Relaxed structures: P63/mmc Dy(0001) on P63/mmc Er(0001)

1 cell of Dy(0001) on 1 of Er(0001), with [1-210] along [11-20]; the film is strained by −1.4% and −1.4% in the plane and +1.2% along its normal. The learned potential PET-MAD placed the film on the substrate, for up to three pairs of terminations. DFT then relaxed up to 6 Å on each side of the interface, with the rest of the substrate held and the rest of the film rigid, and the same atoms of each slab alone.

The interface (Dy5Er5), relaxed in r2SCAN+rVV10:
10
Lattice="3.5685 0 0 -1.7842 3.0904 0 0 0 40.32" pbc="T T F"
Er 1.785 1.017 7.241
Er 0 2.058 10.014
Er 1.784 1.03 12.902
Er 0.004 2.062 15.698
Er 1.785 1.037 18.474
Dy 0.002 2.069 21.275
Dy 1.791 1.039 24.094
Dy 0.007 2.072 26.904
Dy 1.794 1.04 29.798
Dy 0.018 2.065 32.574

The slab of P63/mmc Er(0001) alone (Er5), relaxed in r2SCAN+rVV10:
5
Lattice="3.5685 0 0 -1.7842 3.0904 0 0 0 25.6" pbc="T T F"
Er 1.785 1.017 7.137
Er 0 2.058 9.91
Er 1.784 1.03 12.798
Er 0.002 2.06 15.57
Er 1.809 1.016 18.277

The strained slab of P63/mmc Dy(0001) alone (Dy5), relaxed in r2SCAN+rVV10:
5
Lattice="3.5685 0 0 -1.7842 3.0904 0 0 0 25.6" pbc="T T F"
Dy -0.021 2.093 7.213
Dy 1.794 1.049 9.96
Dy 0.012 2.082 12.801
Dy 1.798 1.051 15.695
Dy 0.023 2.076 18.471
